Relaxed surfaces of Zr2AlSi (Amm2)

Miller indices refer to the conventional cell with roughly a = 3.8 Å, b = 3.9 Å, c = 10.2 Å. A slab's termination, or an adsorbate's site, needn't be the most stable one. Unless it was free, the lattice is the bulk crystal's, which may come from another functional.

A (001) slab with OH added as an adsorbate (Al8HOSi8Zr16), relaxed in r2SCAN with the first 16 atoms held:
34
Lattice="0 7.6913 0 -7.6702 -3.8457 0 0 0 23.0511" pbc="T T F"
Zr -5.753 -1.923 6.49
Zr -5.753 1.923 6.49
Zr -1.918 1.923 6.49
Zr -1.918 5.768 6.49
Al -3.835 0 6.86
Al 0 0 6.86
Al -3.835 3.846 6.86
Al 0 3.846 6.86
Si -3.835 -1.923 8.529
Si -3.835 1.923 8.529
Si 0 1.923 8.529
Si 0 5.768 8.529
Zr -5.753 0 9.208
Zr -1.918 0 9.208
Zr -5.753 3.846 9.208
Zr -1.918 3.846 9.208
Zr -3.842 1.942 11.38
Zr -0.007 1.923 11.412
Zr -3.842 5.75 11.38
Zr -0.007 5.769 11.412
Al -5.726 0 12.032
Al -1.96 0 12.032
Al -5.759 3.846 11.999
Al -1.927 3.846 11.999
Si -5.757 -1.929 13.668
Si -5.757 1.929 13.668
Si -1.931 1.929 13.669
Si -1.931 5.763 13.669
Zr -0.004 0 14.123
Zr -3.844 3.846 14.118
Zr -0.013 3.846 14.122
Zr -3.844 0 14.423
O -3.845 0 16.369
H -3.844 0 17.322

A (001) slab with OH added as an adsorbate (Al8HOSi8Zr16), relaxed in r2SCAN with the first 16 atoms held:
34
Lattice="0 7.6913 0 -7.6702 -3.8457 0 0 0 23.0511" pbc="T T F"
Zr -5.753 -1.923 6.49
Zr -5.753 1.923 6.49
Zr -1.918 1.923 6.49
Zr -1.918 5.768 6.49
Al -3.835 0 6.86
Al 0 0 6.86
Al -3.835 3.846 6.86
Al 0 3.846 6.86
Si -3.835 -1.923 8.529
Si -3.835 1.923 8.529
Si 0 1.923 8.529
Si 0 5.768 8.529
Zr -5.753 0 9.208
Zr -1.918 0 9.208
Zr -5.753 3.846 9.208
Zr -1.918 3.846 9.208
Zr -3.836 -1.923 11.389
Zr -3.834 1.923 11.382
Zr 0.001 1.923 11.391
Zr -0.003 5.768 11.392
Al -5.736 0.024 12.018
Al -1.935 0.023 12.022
Al -5.736 3.822 12.018
Al -1.935 3.823 12.022
Si -5.853 -1.923 13.543
Si -1.824 5.768 13.553
Si -5.688 1.923 13.748
Si -1.972 1.923 13.75
Zr -7.667 -3.843 14.137
Zr -7.667 -0.003 14.137
Zr -3.829 -0.205 14.299
Zr -3.829 4.051 14.299
O -3.883 -1.923 15.775
H -4.75 -1.923 16.203
